Relaxed structures: amorphous SiO2/HfO2 with an oxide layer of 75% Ge and 25% Ag

Each slab has the added oxide between SiO2 below and HfO2 above. Learned potentials melted, quenched and relaxed it. DFT then relaxed only its middle, for up to 12 steps.

A slab (Ag2Ge6Hf24O109Si24), relaxed in r2SCAN:
165
Lattice="10.5 0 0 0 10.5 0 0 0 29" pbc="T T F"
O 9.98 6.447 5.148
O 8.835 9.25 5.169
O 1.002 4.284 5.494
O 8.344 1.584 5.575
Si 9.176 7.733 5.786
O 4.013 0.08 5.95
O 3.7 4.014 5.912
O 8.813 4.104 5.89
O 5.351 8.254 5.942
O 2.123 1.965 6.015
Si 10.143 5.045 5.988
O 7.734 7.048 5.979
Si 8.335 0.041 6.098
O 6.27 3.27 6.16
Si 2.203 3.553 6.32
Si 7.845 2.907 6.411
O 1.362 9.98 6.374
O 6.756 10.362 6.437
O 5.545 5.747 6.53
Si 2.582 0.539 6.602
Si 5.262 9.753 6.566
Si 5.084 4.227 6.728
Si 6.294 7.138 6.66
O 10.095 8.07 7.083
O 9.394 0.018 7.353
Si 0.196 9.522 7.439
O 10.331 5.324 7.591
O 1.98 3.914 7.908
O 7.871 2.614 8.026
O 2.798 0.661 8.201
O 6.611 7.559 8.207
O 4.989 9.603 8.153
O 4.756 4.007 8.297
Si 0.583 4.335 8.637
O 10.26 2.956 8.81
O 0.914 9.46 8.887
Si 6.129 8.84 9.083
Si 8.746 2.749 9.364
O 7.352 9.824 9.427
Si 2.082 10.438 9.432
Si 5.1 4.349 9.83
O 6.198 5.491 10.05
O 8.539 6.746 10.126
O 8.365 4.06 10.202
O 0.851 4.863 10.155
O 8.57 1.461 10.309
O 1.497 1.121 10.365
O 3.106 9.67 10.378
O 5.64 3.009 10.541
O 5.448 8.47 10.511
O 3.751 4.812 10.612
Si 7.731 5.507 10.622
Si 7.688 0.166 10.784
Si 4.051 8.72 11.247
O 3.289 7.322 11.32
O 6.226 0.664 11.377
Ag 9.837 7.697 11.413
Si 2.186 1.603 11.724
Si 5.386 1.968 11.723
Si 0.95 4.47 11.721
O 3.788 1.665 11.777
Si 3.435 5.824 11.829
O 8.391 9.826 11.921
O 1.499 2.985 12.099
O 7.613 5.403 12.299
O 2 5.442 12.448
O 10.082 4.57 12.524
Ag 10.261 10.323 12.574
O 4.189 9.344 12.764
O 1.802 0.492 12.893
O 4.545 5.715 13.005
O 5.759 2.546 13.196
O 0.597 7.933 13.164
Si 8.759 4.956 13.327
Ge 3.057 10.132 13.811
O 8.3 3.611 14.158
Ge 6.643 3.223 14.5
O 9.142 6.053 14.488
Ge 10.291 7.375 14.518
Si 4.461 5.287 14.554
O 3.38 4.071 14.709
O 3.617 0.978 14.792
O 2.328 9.072 14.976
O 0.595 2.074 15.133
O 5.89 4.694 15.058
O 9.376 8.778 15.217
Hf 2.576 2.527 15.453
O 4.027 6.514 15.495
O 6.717 2.129 15.879
O 0.939 6.82 15.879
Hf 3.14 8.006 16.364
O 4.753 9.146 16.452
Ge 10.243 2.031 16.596
Ge 8.922 9.27 16.769
O 9.007 0.635 16.981
O 1.537 3.942 17
O 3.462 1.973 17.194
Ge 1.004 5.622 17.168
O 9.229 3.229 17.428
Hf 4.472 0.159 17.604
O 7.54 8.593 17.567
Hf 7.385 2.043 17.695
O 0.819 1.455 17.86
O 2.5 6.412 17.879
O 10.218 9.037 17.964
O 2.753 9.474 18.007
O 10.155 5.895 18.337
O 6.351 0.46 18.351
O 6.392 3.556 18.401
Hf 2.454 2.575 18.9
Hf 10.183 0.405 19.309
O 3.956 3.923 19.436
Hf 6.89 8.949 19.418
Hf 9.679 3.882 19.515
O 4.848 9.167 19.536
O 3.694 1.036 19.566
O 8.78 2.003 19.638
Hf 10.037 7.792 19.555
O 1.296 4.202 19.652
Hf 2.842 5.609 19.675
O 8.539 9.883 19.889
Hf 6.042 4.554 19.975
Hf 2.925 9.691 19.96
O 8.056 4.699 20.14
O 4.769 6.264 20.117
O 8.121 7.318 20.067
O 0.893 9.483 20.085
O 1.129 1.608 20.195
O 1.271 6.903 20.2
O 2.903 3.069 21.721
O 6.408 3.074 21.723
O 9.905 3.071 21.717
O 2.918 8.323 21.728
O 6.414 8.325 21.733
O 9.909 8.32 21.73
O 2.909 0.547 21.918
O 9.91 0.546 21.912
O 6.41 0.55 21.924
O 2.909 5.8 21.915
O 6.409 5.801 21.922
O 9.91 5.799 21.916
Hf 1.158 1.665 22.202
Hf 4.658 1.665 22.209
Hf 8.161 1.666 22.205
Hf 1.16 6.916 22.21
Hf 4.661 6.917 22.215
Hf 8.161 6.919 22.215
Hf 2.906 4.33 23.302
Hf 6.408 4.33 23.307
Hf 9.907 4.329 23.3
Hf 2.911 9.581 23.309
Hf 6.411 9.583 23.314
Hf 9.912 9.583 23.308
O 1.158 0.233 23.733
O 4.658 0.233 23.738
O 8.164 0.234 23.735
O 1.156 3.04 23.671
O 4.657 3.04 23.676
O 8.158 3.041 23.674
O 1.158 5.479 23.731
O 4.655 5.479 23.738
O 8.16 5.48 23.735
O 1.163 8.291 23.679
O 4.661 8.293 23.684
O 8.161 8.292 23.687

A slab (Ag2Ge6Hf24O109Si24), relaxed in r2SCAN:
165
Lattice="10.5 0 0 0 10.5 0 0 0 29" pbc="T T F"
O 6.786 10.088 5.27
O 1.712 0.873 5.398
O 9.535 0.22 5.475
O 4.285 0.281 5.463
O 4.627 8.132 5.529
O 7.779 2.079 5.829
O 3.583 2.873 5.822
O 4.343 5.45 5.776
O 2.183 6.984 5.844
Si 5.308 9.598 5.88
Si 8.001 0.454 6.008
Si 3.167 1.306 6.03
Si 0.483 0.132 6.21
Si 3.774 6.914 6.24
O 9.868 6.897 6.154
O 8.024 4.979 6.42
O 0.832 9.074 6.483
Si 4.42 4.039 6.604
Si 0.841 7.464 6.632
Si 7.532 3.424 6.753
O 5.934 3.531 6.811
Si 8.569 6.41 7.043
O 7.524 7.674 7.285
O 5.565 9.463 7.477
O 7.997 10.326 7.537
O 3.092 1.121 7.636
O 0.487 0.898 7.656
O 3.866 6.94 7.885
Si 7.041 9.083 8.039
O 8.294 2.97 8.104
O 3.903 4.361 8.118
O 1.005 6.893 8.156
Si 1.804 0.98 8.601
O 9.058 6.115 8.554
Si 3.947 5.738 8.992
Si 10.462 6.441 9.311
O 1.917 10.103 9.432
O 1.652 2.208 9.614
O 6.835 8.939 9.635
Si 8.243 2.563 9.672
O 5.393 5.854 9.756
O 9.28 1.35 9.975
O 0.552 5.146 10.101
O 2.947 5.854 10.222
O 6.808 2.052 10.306
O 10.35 7.659 10.373
O 4.23 9.414 10.377
O 8.711 3.831 10.549
Si 5.751 9.124 10.845
Si 2.774 9.935 10.79
Si 1.841 5.078 11.091
Si 1.806 2.128 11.231
O 7.502 6.006 11.302
Si 5.902 6.154 11.27
O 2.829 0.89 11.531
Si 9.597 0.971 11.53
O 2.298 3.616 11.594
Si 0.294 8.557 11.646
O 9.967 9.915 11.611
O 5.605 7.718 11.665
O 1.927 8.845 11.656
Si 6.711 1.394 11.826
Si 8.388 4.757 11.824
O 6.194 10.357 11.762
O 0.4 1.833 11.972
O 8.255 1.299 12.378
O 5.188 5.181 12.384
O 9.739 5.283 12.47
O 1.697 5.951 12.455
O 5.658 2.226 12.751
O 7.58 3.954 12.941
O 10.469 7.773 13.014
Ag 3.497 7.52 13.197
Si 0.282 6.204 13.255
Ge 5.906 3.87 13.386
O 3.13 2.399 14.62
O 10.276 2.426 14.806
O 0.41 5.774 14.777
O 5.431 3.984 15.06
O 8.807 10.12 15.164
Ge 1.484 2.307 15.263
O 8.607 7.196 15.348
O 3.648 7.66 15.335
O 4.584 0.011 15.449
O 8.278 4.537 15.409
Ag 3.378 5.35 15.659
O 6.945 1.976 15.802
Ge 9.454 5.715 15.819
O 1.333 0.705 15.947
Hf 4.675 1.937 15.902
Hf 8.932 1.445 15.965
Ge 9.132 8.703 16.073
Ge 4.079 9.054 16.218
O 1.665 3.705 16.335
O 0.296 8.38 16.516
Hf 7.021 3.904 16.865
O 10.272 5.575 17.392
O 5.32 8.749 17.437
O 3.358 1.615 17.459
O 8.641 2.935 17.5
O 8.187 8.71 17.593
O 2.869 9.288 17.587
O 9.717 0.593 17.708
O 5.357 3.018 17.686
O 7.611 5.718 17.768
Hf 1.487 0.558 17.91
O 2.435 6.001 17.938
Hf 1.312 7.748 18.094
Hf 1.336 4.249 18.189
O 5.112 5.833 18.449
Hf 6.496 7.381 18.355
O 0.866 2.292 18.682
O 0.737 9.556 19.026
Hf 4.281 2.102 19.225
O 5.41 0.555 19.324
Hf 9.341 2.386 19.31
Hf 9.081 5.728 19.277
O 10.386 7.328 19.33
Hf 4.277 9.424 19.344
Hf 9.247 9.381 19.252
Ge 3.68 5.944 19.399
O 3 4.204 19.632
O 10.465 4.3 19.619
O 2.839 0.607 19.733
O 8.347 0.624 19.833
O 7.979 3.977 19.809
O 2.856 7.565 19.758
O 7.985 7.561 19.79
O 5.467 7.977 19.88
O 3.973 2.366 21.426
O 9.224 2.362 21.422
O 3.973 5.865 21.425
O 9.222 5.861 21.423
O 3.973 9.363 21.425
O 9.222 9.361 21.423
O 1.444 2.362 21.621
O 6.695 2.361 21.62
O 1.445 5.864 21.62
O 6.694 5.861 21.618
O 1.445 9.364 21.62
O 6.694 9.362 21.618
Hf 2.557 0.613 21.909
Hf 7.807 0.612 21.905
Hf 2.558 4.115 21.909
Hf 7.808 4.112 21.905
Hf 2.559 7.614 21.908
Hf 7.807 7.612 21.905
Hf 5.222 2.362 23.01
Hf 10.47 2.361 23.009
Hf 5.221 5.861 23.009
Hf 10.47 5.861 23.008
Hf 5.221 9.361 23.01
Hf 10.471 9.361 23.009
O 1.116 0.611 23.433
O 3.924 0.615 23.383
O 6.366 0.612 23.431
O 9.173 0.615 23.38
O 1.114 4.112 23.431
O 3.924 4.119 23.385
O 6.366 4.111 23.431
O 9.174 4.114 23.381
O 1.116 7.612 23.433
O 3.924 7.615 23.384
O 6.367 7.611 23.429
O 9.173 7.613 23.381

A slab (Ag2Ge6Hf24O109Si24), relaxed in r2SCAN:
165
Lattice="10.5 0 0 0 10.5 0 0 0 29" pbc="T T F"
O 10.209 9.089 5.333
O 7.659 10.104 5.324
O 9.969 1.146 5.421
O 5.818 1.536 5.438
O 5.078 9.391 5.398
O 4.571 6.675 5.514
O 2.568 8.235 5.534
O 1.618 2.688 5.684
Si 6.171 0 5.899
O 4.926 4.071 5.885
O 2.42 5.132 5.925
Si 9.177 10.267 5.854
Si 4.148 8.184 5.988
Si 1.2 8.951 6.048
O 7.561 3.459 6.073
O 1.77 10.483 6.059
Si 0.911 1.338 6.19
Si 6.017 2.934 6.277
Si 4.015 5.354 6.303
Si 1.333 4.062 6.518
O 10.188 4.301 6.525
Si 8.727 3.839 7.162
O 0.701 8.116 7.352
O 6.209 0.022 7.529
O 9.097 10.41 7.494
O 4.386 8.223 7.61
O 0.667 1.459 7.789
O 5.759 2.565 7.848
O 4.184 5.686 7.911
O 1.819 3.884 8.04
O 8.077 5.046 8.023
O 8.884 2.545 8.136
Si 9.695 1.157 8.38
Si 5.887 1.155 8.639
Si 4.749 7.035 8.671
O 6.361 6.863 8.881
Si 0.97 7.788 8.886
O 4.313 0.846 9.005
O 1.358 6.228 9.045
Si 1.702 4.704 9.426
Si 7.256 5.541 9.351
O 2.146 8.788 9.459
O 9.864 0.852 9.931
O 10.249 8.13 9.874
O 6.668 1.505 10.013
O 6.468 4.202 10.026
O 4.154 7.408 10.098
O 3.128 4.582 10.18
Si 3.598 0.913 10.427
O 2.007 1.166 10.527
O 0.631 4.038 10.463
O 8.222 6.092 10.511
Si 3.186 8.547 10.7
Si 6.192 2.836 10.86
O 4.415 2.405 11.01
Si 0.491 0.81 11.086
O 3.9 9.983 11.107
Si 3.609 3.881 11.539
Si 10.013 8.462 11.465
O 8.38 8.566 11.565
Si 7.767 7.068 11.764
O 0.283 9.894 11.813
O 6.165 7.134 11.852
Si 0.765 3.586 12.039
O 2.451 7.969 11.986
O 0.176 2.023 12.144
O 4.757 4.649 12.255
O 6.695 2.748 12.359
O 2.357 3.386 12.39
O 10.344 7.324 12.511
O 0.115 4.519 13.097
O 8.045 6.261 13.177
Hf 5.758 6.011 13.428
Ge 2.733 7.968 13.73
O 4.168 6.999 13.935
O 5.02 1.53 14.014
Si 6.253 2.612 13.965
O 3.083 9.676 14.114
Hf 9.918 6.119 14.164
Ag 10.252 1.506 14.324
O 6.003 4.146 14.539
O 1.477 7.029 14.506
O 7.59 2.1 14.704
Ge 4.41 0.087 14.91
O 5.79 9.492 14.956
O 9.168 4.465 15.332
O 6.468 6.654 15.306
Ag 2.581 5.497 15.519
O 9.602 7.084 15.881
Ge 8.426 3.056 15.976
Ge 6.145 8.24 16.119
O 3.803 0.646 16.404
O 9.592 1.76 16.406
O 4.045 4.287 16.454
Hf 5.933 5.077 16.593
O 4.723 7.575 16.895
O 7.111 3.552 17.097
O 7.443 8.757 17.151
O 7.1 1.09 17.608
Hf 9.018 7.47 17.65
O 7.424 6.127 17.787
O 9.937 9.274 17.919
Hf 8.936 0.569 17.979
O 2.438 9.225 18.102
O 2.048 2.355 18.181
O 2.386 5.899 18.239
Hf 3.399 3.91 18.331
Hf 3.534 0.675 18.388
Hf 3.59 7.614 18.532
O 5.066 5.199 18.555
O 4.724 2.386 18.815
O 5.018 9.939 18.914
O 8.963 2.363 18.97
Hf 6.855 2.307 19.148
O 10.485 7.201 19.178
O 10.483 4.495 19.322
O 10.453 0.565 19.503
Hf 0.918 9.276 19.455
Hf 0.534 2.56 19.584
Ge 1.104 5.832 19.645
Hf 6.56 5.975 19.588
O 5.176 7.616 19.78
Ge 6.322 9.203 19.83
O 7.623 7.865 19.93
O 7.408 0.282 19.965
O 7.285 4.157 20.032
O 2.411 0.417 20.052
O 2.338 4.189 20.089
O 2.236 7.553 20.115
O 1.073 2.338 21.663
O 6.324 2.34 21.667
O 1.078 5.841 21.665
O 6.327 5.838 21.666
O 1.076 9.342 21.665
O 6.327 9.341 21.667
O 3.602 2.34 21.864
O 8.852 2.339 21.862
O 3.605 5.838 21.863
O 8.855 5.839 21.86
O 3.605 9.34 21.863
O 8.853 9.339 21.869
Hf 2.491 0.588 22.148
Hf 2.491 4.089 22.149
Hf 7.74 4.089 22.149
Hf 2.493 7.589 22.149
Hf 7.741 0.589 22.152
Hf 7.742 7.589 22.151
Hf 10.328 2.338 23.25
Hf 5.076 2.339 23.254
Hf 5.079 5.837 23.253
Hf 10.327 5.838 23.25
Hf 5.078 9.339 23.252
Hf 10.331 9.338 23.253
O 1.126 0.59 23.622
O 6.375 0.591 23.625
O 1.123 4.088 23.62
O 6.374 4.088 23.623
O 1.125 7.59 23.621
O 6.375 7.587 23.623
O 3.933 0.589 23.675
O 9.185 0.591 23.678
O 3.932 4.09 23.678
O 9.183 4.089 23.673
O 3.935 7.59 23.675
O 9.184 7.586 23.677

A slab (Ag2Ge6Hf24O109Si24), relaxed in r2SCAN:
165
Lattice="10.5 0 0 0 10.5 0 0 0 30" pbc="T T F"
O 7.376 3.233 5.471
O 6.539 0.26 5.879
Si 7.037 1.801 6.256
O 9.09 5.178 6.371
O 6.461 5.6 6.425
Si 7.638 4.477 6.512
O 8.537 1.467 6.784
O 10.352 9.984 6.841
O 4.227 7.091 6.885
O 6.605 8.215 6.944
O 5.668 2.308 6.996
O 0.634 2.072 7.064
O 10.481 7.232 7.099
Si 6.073 9.755 7.096
O 4.453 9.65 7.233
Si 5.798 6.813 7.254
Si 9.944 0.983 7.371
O 2.06 8.692 7.366
O 3.15 3.108 7.461
O 0.946 4.693 7.473
Si 10.15 5.696 7.497
Si 0.469 8.68 7.617
Si 3.575 8.362 7.703
Si 1.544 3.213 7.802
O 7.687 3.846 8.01
Si 4.573 2.698 8.122
O 6.627 10.364 8.511
O 5.784 6.479 8.861
O 9.738 0.863 8.971
O 5.279 3.87 9.037
O 9.519 5.755 8.99
O 4.537 1.378 9.078
O 0.088 8.867 9.198
O 3.736 7.984 9.292
O 1.504 2.949 9.39
Si 6.876 3.673 9.395
Si 5.978 0.838 9.643
O 6.977 2.11 9.874
Si 4.817 7.012 10.049
Si 10.273 10.272 10.017
O 7.513 4.669 10.448
Si 8.756 5.714 10.398
O 1.016 0.582 10.719
Si 1.453 2.168 10.832
O 4.123 5.795 10.797
O 8.163 7.154 10.788
O 9.064 9.994 11.041
O 5.739 0.094 11.053
O 5.707 7.76 11.206
O 1.781 5.13 11.405
O 2.895 2.175 11.578
O 9.694 5.305 11.616
O 0.428 2.972 11.825
Si 7.1 7.415 11.98
Si 3.17 5.623 12.109
Si 0.491 4.568 12.17
Si 5.878 0.787 12.513
O 5.335 2.309 12.514
Si 8.495 10.026 12.539
Si 3.777 2.737 12.824
O 7.619 8.696 12.819
O 7.471 0.755 12.873
O 3.725 4.326 12.954
O 6.957 6.168 13.013
O 2.994 6.87 13.039
Ag 4.004 8.65 12.985
O 9.795 10.136 13.469
O 4.994 10.491 13.616
O 0.637 5.028 13.724
O 8.174 3.764 13.758
Si 7.749 5.233 14.102
O 3.355 2.031 14.233
Ge 0.185 0.342 14.733
O 0.101 2.075 14.683
O 8.95 6.168 14.704
O 1.837 10.11 14.785
Ag 7.027 2.336 14.904
Si 0.019 5.857 14.963
Hf 3.81 0.409 15.242
O 6.68 5.035 15.411
O 0.661 7.243 15.511
O 4.471 8.923 15.537
Ge 0.211 3.024 16.154
O 0.145 4.751 16.17
O 10.171 10.045 16.223
O 5.448 1.279 16.309
Hf 1.257 8.885 16.46
O 1.69 2.496 16.926
Ge 4.388 7.964 16.899
Ge 6.557 5.055 17.088
O 9.338 2.55 17.16
O 5.59 6.648 17.171
O 2.765 7.374 17.212
O 2.644 10.351 17.248
O 5.903 3.587 17.887
Ge 5.823 1.715 17.957
O 7.596 5.694 18.422
Hf 2.239 1.524 18.52
O 0.521 8.218 18.497
O 4.775 8.696 18.491
O 0.41 0.384 18.741
O 7.334 0.999 18.674
O 4.423 1.031 18.83
O 0.5 5.733 18.82
O 7.679 8.305 18.836
Hf 9.358 1.747 18.927
Hf 2.234 6.828 19.089
Hf 9.348 7.095 19.129
O 4.153 6.066 19.235
Hf 6.014 7.134 19.226
O 3.083 3.201 19.365
O 0.585 2.693 19.518
O 8.775 3.439 20.083
O 2.455 8.434 20.232
Hf 0.676 9.597 20.218
Hf 4.243 9.884 20.186
Hf 4.206 4.347 20.287
Hf 0.372 4.445 20.322
Hf 7.527 9.789 20.309
O 2.4 0.446 20.61
O 5.89 3.183 20.554
Ge 7.297 4.184 20.619
O 9.473 8.479 20.55
O 9.212 0.512 20.713
O 6.214 5.679 20.721
O 5.848 8.464 20.689
O 5.894 0.41 20.835
O 2.214 5.468 20.761
O 9.317 5.818 20.757
O 0.603 4.544 22.409
O 4.097 4.545 22.408
O 7.6 4.55 22.403
O 0.598 9.796 22.406
O 4.106 9.797 22.404
O 7.597 9.797 22.406
O 0.599 1.82 22.606
O 4.103 1.821 22.599
O 7.601 1.825 22.59
O 0.603 7.07 22.601
O 4.1 7.072 22.597
O 7.6 7.073 22.599
Hf 2.35 0.708 22.889
Hf 5.852 0.705 22.888
Hf 9.348 0.708 22.89
Hf 2.351 5.955 22.893
Hf 5.849 5.957 22.889
Hf 9.35 5.959 22.889
Hf 0.6 3.293 23.993
Hf 4.102 3.29 23.991
Hf 7.6 3.292 23.985
Hf 0.6 8.542 23.989
Hf 4.102 8.541 23.989
Hf 7.599 8.542 23.99
O 2.352 2.142 24.416
O 5.855 2.141 24.413
O 9.345 2.144 24.416
O 2.35 4.583 24.367
O 5.849 4.582 24.359
O 9.349 4.585 24.36
O 2.352 7.394 24.417
O 5.849 7.391 24.416
O 9.35 7.393 24.415
O 2.35 9.835 24.358
O 5.85 9.834 24.364
O 9.345 9.835 24.361

A slab (Ag2Ge6Hf24O109Si24), relaxed in r2SCAN:
165
Lattice="10.5 0 0 0 10.5 0 0 0 29" pbc="T T F"
O 6.931 1.698 5.174
O 6.355 4.455 5.404
O 7.755 9.486 5.398
O 8.863 3.273 5.523
O 6.727 7.056 5.673
Si 7.271 3.165 5.818
O 9.401 7.14 5.761
Si 6.895 0.259 5.976
O 0.881 2.665 6.011
O 5.298 10.439 5.978
O 4.234 6.1 6.088
Si 8.002 7.991 6.06
Si 5.842 5.8 6.219
O 1.516 6.285 6.227
O 3.029 1.208 6.596
O 3.01 3.944 6.619
Si 10.006 3.238 6.66
Si 2.876 5.554 6.812
Si 10.464 6.344 6.767
Si 2.219 2.569 6.93
O 10.113 4.796 7.106
Si 4.367 0.51 7.181
O 7.133 3.147 7.431
O 7.339 0.576 7.534
O 8.03 8.326 7.645
O 6.109 5.636 7.806
O 9.803 2.257 7.979
O 5.075 1.674 8.084
O 4.183 9.731 8.144
O 10.271 7.116 8.191
Si 6.678 1.872 8.301
O 2.779 5.827 8.412
O 1.797 2.549 8.51
Si 8.895 7.682 8.85
Si 0.385 2.279 9.219
Si 6.114 6.409 9.224
O 5.399 7.857 9.278
O 7.73 6.617 9.526
Si 4.649 9.244 9.577
O 7.297 2.097 9.771
Si 3.317 5.662 9.954
O 0.26 0.905 10.062
O 4.96 5.558 10.072
O 9.24 8.637 10.067
O 5.715 10.214 10.304
O 0.327 3.396 10.384
O 3.338 9.293 10.523
O 2.632 4.426 10.745
O 2.596 6.888 10.731
Si 7.591 2.276 11.351
Si 1.192 4.235 11.478
Si 10.329 0.945 11.631
Si 2.929 8.172 11.613
Si 8.905 8.759 11.648
O 0.162 5.47 11.7
O 9.156 2.092 11.799
O 6.862 3.622 11.847
Si 6.236 10.158 11.837
O 7.321 8.954 11.927
O 6.816 1.121 12.137
O 9.731 10.048 12.054
O 4.199 7.817 12.532
O 1.665 8.686 12.522
O 1.151 0.977 12.623
O 9.536 7.618 12.555
Si 9.668 6.047 12.834
O 1.52 3.603 12.944
O 8.107 5.641 12.908
O 5.124 10.12 12.993
Ge 6.829 4.566 13.317
O 5.287 5.356 13.538
Ge 1.535 10.051 13.604
Ag 5.087 1.891 13.941
Ge 4.542 8.7 14.043
O 8.481 0.175 14.143
O 10.365 5.609 14.217
Si 2.029 3.526 14.5
O 3.119 9.848 14.513
O 2.94 2.159 14.789
O 7.092 3.628 14.782
O 3.015 4.792 14.798
Ag 9.487 1.982 14.936
Si 4.353 5.72 14.86
O 3.967 7.278 15.011
O 6.06 8.787 15
Ge 7.295 10.031 15.13
O 0.752 10.483 15.173
O 0.814 3.337 15.571
O 10.36 7.892 15.578
O 6.457 1.005 15.765
Ge 10.006 6.207 15.812
Hf 2.529 0.7 16.175
O 5.277 5.327 16.159
O 8.366 5.738 16.251
Hf 6.927 4.483 16.615
O 8.193 9.428 16.561
Hf 10.402 9.263 16.893
O 0.575 5.604 17.011
O 4.29 0.248 17.221
O 1.888 9.479 17.25
Ge 5.858 1.073 17.378
O 1.856 1.831 17.661
O 9.411 2.459 17.654
O 5.854 2.825 17.698
Hf 0.569 3.733 17.698
O 2.946 7.04 18.046
O 9.415 7.818 18.107
O 5.777 8.305 18.281
Hf 3.635 8.857 18.354
Hf 7.75 9.065 18.464
O 6.875 0.421 18.627
O 6.761 5.157 18.684
O 9.459 10.269 18.759
O 2.072 4.181 18.959
O 9.783 4.631 19.097
Hf 9.173 1.642 19.394
O 2.93 10.242 19.541
Hf 2.43 1.589 19.622
Hf 5.793 3.55 19.634
Hf 2.556 5.974 19.618
Hf 9.535 6.433 19.595
Hf 5.777 6.731 19.609
O 4.495 5.146 19.868
O 0.516 2.157 20.072
O 4.187 2.436 20.093
O 7.557 2.68 20.148
O 0.793 7.107 20.082
O 7.659 7.572 20.061
O 4.062 7.727 20.161
O 2.378 1.135 21.784
O 5.881 1.136 21.783
O 9.376 1.13 21.78
O 2.373 6.384 21.781
O 5.879 6.387 21.778
O 9.382 6.38 21.779
O 2.379 3.661 21.972
O 5.878 3.662 21.969
O 9.378 3.656 21.975
O 2.379 8.911 21.973
O 5.878 8.913 21.97
O 9.38 8.907 21.972
Hf 0.629 2.542 22.264
Hf 4.128 2.545 22.264
Hf 7.627 2.543 22.265
Hf 0.628 7.791 22.265
Hf 4.127 7.796 22.262
Hf 7.627 7.794 22.26
Hf 2.378 5.128 23.363
Hf 5.879 5.129 23.36
Hf 9.379 5.128 23.364
Hf 2.379 10.378 23.365
Hf 5.879 10.379 23.363
Hf 9.379 10.376 23.363
O 0.626 1.168 23.735
O 4.129 1.17 23.735
O 7.629 1.17 23.739
O 0.626 6.418 23.74
O 4.127 6.42 23.731
O 7.628 6.421 23.731
O 0.63 3.977 23.79
O 4.129 3.979 23.79
O 7.625 3.98 23.79
O 0.629 9.227 23.791
O 4.13 9.228 23.791
O 7.627 9.228 23.787
